Relaxed surfaces of TaSe2 (P-3m1)

Miller indices refer to the conventional cell with roughly a = 3.5 Å, c = 6.3 Å. A slab's termination, or an adsorbate's site, needn't be the most stable one. Unless it was free, the lattice is the bulk crystal's, which may come from another functional.

A (0001) slab (4 Se and 2 Ta atoms), relaxed in r2SCAN+rVV10:
6
Lattice="3.4848 0 0 -1.7424 3.0179 0 0 0 24.4763" pbc="T T F"
Se 1.742 1.006 7.433
Ta 0 0 9.069
Se 0 2.012 10.699
Se 1.742 1.006 13.777
Ta 0 0 15.407
Se 0 2.012 17.044
